Relaxed surfaces of TiAl2Ge (I4/mmm)

Miller indices refer to the conventional cell with roughly a = 3.7 Å, c = 8.6 Å. A slab's termination, or an adsorbate's site, needn't be the most stable one. Unless it was free, the lattice is the bulk crystal's, which may come from another functional.

A (112) slab (8 Al, 4 Ge and 4 Ti atoms), relaxed in RPBE:
16
Lattice="5.189 0 0 0 5.4074 0 0 0 21.623" pbc="T T F"
Ge 4.983 2.704 7
Al 2.543 1.33 7.304
Al 2.543 4.078 7.304
Ti 5.075 0 7.454
Ge 3.681 0 9.635
Al 1.133 1.367 9.622
Al 1.133 4.04 9.622
Ti 3.742 2.704 9.659
Ti 2.409 0 11.964
Al 5.018 1.336 12.001
Ge 2.471 2.704 11.988
Al 5.018 4.071 12.001
Ti 1.077 2.704 14.169
Al 3.609 1.374 14.319
Al 3.609 4.033 14.319
Ge 1.169 0 14.623

A (112) slab with Cl added as an adsorbate (16 Al, 1 Cl, 8 Ge and 8 Ti atoms), relaxed in RPBE with the first 16 atoms held:
33
Lattice="5.189 5.4074 0 -5.189 5.4074 0 0 0 21.623" pbc="T T F"
Ge -0.206 2.704 5.75
Ge -0.206 8.111 5.75
Al -2.646 4.078 6.054
Al 2.543 4.078 6.054
Al -2.646 6.737 6.054
Al 2.543 6.737 6.054
Ti -0.114 5.407 6.204
Ti 5.075 5.407 6.204
Al 1.133 1.367 8.372
Ti -1.447 2.704 8.409
Al 1.133 4.04 8.372
Ge -1.508 5.407 8.385
Ge 3.681 5.407 8.385
Al 1.133 6.775 8.372
Ti -1.447 8.111 8.409
Al 1.133 9.447 8.372
Al -0.185 1.339 10.745
Ge 2.461 2.704 10.713
Al -0.185 4.068 10.745
Ti -2.783 5.407 10.684
Ti 2.406 5.408 10.684
Al -0.164 6.74 10.769
Ge 2.423 8.111 10.804
Al -0.164 9.482 10.769
Ti 1.056 2.704 12.897
Al 3.533 4.033 13.046
Al -1.656 6.782 13.046
Al -1.605 4.035 13.064
Al 3.584 6.78 13.064
Ti 1.012 8.111 13.231
Ge 1.148 5.355 13.312
Ge -4.041 5.46 13.312
Cl 0.597 8.111 15.493

A (112) slab with Cl added as an adsorbate (16 Al, 1 Cl, 8 Ge and 8 Ti atoms), relaxed in RPBE with the first 16 atoms held:
33
Lattice="5.189 5.4074 0 -5.189 5.4074 0 0 0 21.623" pbc="T T F"
Ge -0.206 2.704 5.75
Ge -0.206 8.111 5.75
Al -2.646 4.078 6.054
Al 2.543 4.078 6.054
Al -2.646 6.737 6.054
Al 2.543 6.737 6.054
Ti -0.114 5.407 6.204
Ti 5.075 5.407 6.204
Al 1.133 1.367 8.372
Ti -1.447 2.704 8.409
Al 1.133 4.04 8.372
Ge -1.508 5.407 8.385
Ge 3.681 5.407 8.385
Al 1.133 6.775 8.372
Ti -1.447 8.111 8.409
Al 1.133 9.447 8.372
Al -0.174 1.349 10.696
Ge 2.462 2.7 10.72
Al -0.183 4.056 10.724
Ti 2.393 5.404 10.705
Ge 2.427 8.105 10.748
Al -0.197 9.448 10.717
Ti -2.774 5.392 10.781
Al -0.183 6.726 10.756
Ti 1.027 2.777 12.878
Al 3.58 6.826 12.993
Ti 1.077 8.151 13
Al 3.544 4.047 13.067
Ge -4.389 5.529 13.109
Al -1.586 6.822 13.072
Al -1.486 4.092 13.156
Ge 1.181 5.454 13.406
Cl -2.945 3.695 15.103

A (112) slab with OH added as an adsorbate (16 Al, 8 Ge, 1 H, 1 O and 8 Ti atoms), relaxed in RPBE with the first 16 atoms held:
34
Lattice="5.189 5.4074 0 -5.189 5.4074 0 0 0 21.623" pbc="T T F"
Ge -0.206 2.704 5.75
Ge -0.206 8.111 5.75
Al -2.646 4.078 6.054
Al 2.543 4.078 6.054
Al -2.646 6.737 6.054
Al 2.543 6.737 6.054
Ti -0.114 5.407 6.204
Ti 5.075 5.407 6.204
Al 1.133 1.367 8.372
Ti -1.447 2.704 8.409
Al 1.133 4.04 8.372
Ge -1.508 5.407 8.385
Ge 3.681 5.407 8.385
Al 1.133 6.775 8.372
Ti -1.447 8.111 8.409
Al 1.133 9.447 8.372
Ge 2.465 2.702 10.7
Al -0.176 4.07 10.731
Ti -2.768 5.407 10.687
Ti 2.423 5.407 10.745
Al -0.176 6.745 10.731
Ge 2.465 8.112 10.7
Al -0.183 1.333 10.818
Al -0.183 9.482 10.818
Ti 1.089 2.703 12.868
Ti 1.089 8.112 12.868
Al -1.55 3.996 13.073
Al -1.55 6.819 13.073
Al 3.553 4.027 13.172
Ge 0.959 5.407 13.212
Al 3.553 6.788 13.172
Ge -3.825 5.407 13.283
O 3.7 5.407 14.512
H 4.569 5.407 14.961

A (112) slab with OH added as an adsorbate (16 Al, 8 Ge, 1 H, 1 O and 8 Ti atoms), relaxed in RPBE with the first 16 atoms held:
34
Lattice="5.189 5.4074 0 -5.189 5.4074 0 0 0 21.623" pbc="T T F"
Ge -0.206 2.704 5.75
Ge -0.206 8.111 5.75
Al -2.646 4.078 6.054
Al 2.543 4.078 6.054
Al -2.646 6.737 6.054
Al 2.543 6.737 6.054
Ti -0.114 5.407 6.204
Ti 5.075 5.407 6.204
Al 1.133 1.367 8.372
Ti -1.447 2.704 8.409
Al 1.133 4.04 8.372
Ge -1.508 5.407 8.385
Ge 3.681 5.407 8.385
Al 1.133 6.775 8.372
Ti -1.447 8.111 8.409
Al 1.133 9.447 8.372
Al -0.18 1.354 10.723
Ge 2.467 2.715 10.695
Al -0.179 4.089 10.743
Ti -2.775 5.41 10.663
Ti 2.407 5.408 10.713
Al -0.147 6.766 10.724
Ge 2.451 8.108 10.771
Al -0.193 9.5 10.884
Ti 1.101 2.699 12.869
Al -1.614 6.712 12.938
Al -1.573 3.963 13.071
Al 3.613 6.709 13.056
Ti 1.03 8.102 13.052
Ge -3.896 5.462 13.246
Al 3.56 3.938 13.36
Ge 1.147 5.373 13.365
O -0.351 8.726 14.634
H 0.051 9.412 15.199

A (112) slab with OH added as an adsorbate (16 Al, 8 Ge, 1 H, 1 O and 8 Ti atoms), relaxed in RPBE with the first 16 atoms held:
34
Lattice="5.189 5.4074 0 -5.189 5.4074 0 0 0 21.623" pbc="T T F"
Ge -0.206 2.704 5.75
Ge -0.206 8.111 5.75
Al -2.646 4.078 6.054
Al 2.543 4.078 6.054
Al -2.646 6.737 6.054
Al 2.543 6.737 6.054
Ti -0.114 5.407 6.204
Ti 5.075 5.407 6.204
Al 1.133 1.367 8.372
Ti -1.447 2.704 8.409
Al 1.133 4.04 8.372
Ge -1.508 5.407 8.385
Ge 3.681 5.407 8.385
Al 1.133 6.775 8.372
Ti -1.447 8.111 8.409
Al 1.133 9.447 8.372
Ti -2.779 5.405 10.682
Ti 2.408 5.409 10.692
Al -0.189 6.749 10.741
Ge 2.472 8.112 10.718
Al -0.187 9.475 10.738
Al -0.158 1.329 10.771
Ge 2.414 2.701 10.818
Al -0.159 4.078 10.769
Ti 1.056 8.117 12.893
Al -1.653 4.041 13.04
Al 3.539 6.787 13.049
Al 3.59 4.042 13.056
Al -1.608 6.783 13.06
Ti 1.005 2.722 13.334
Ge -4.031 5.355 13.331
Ge 1.158 5.479 13.321
O 0.738 2.722 15.163
H 0.691 3.469 15.775
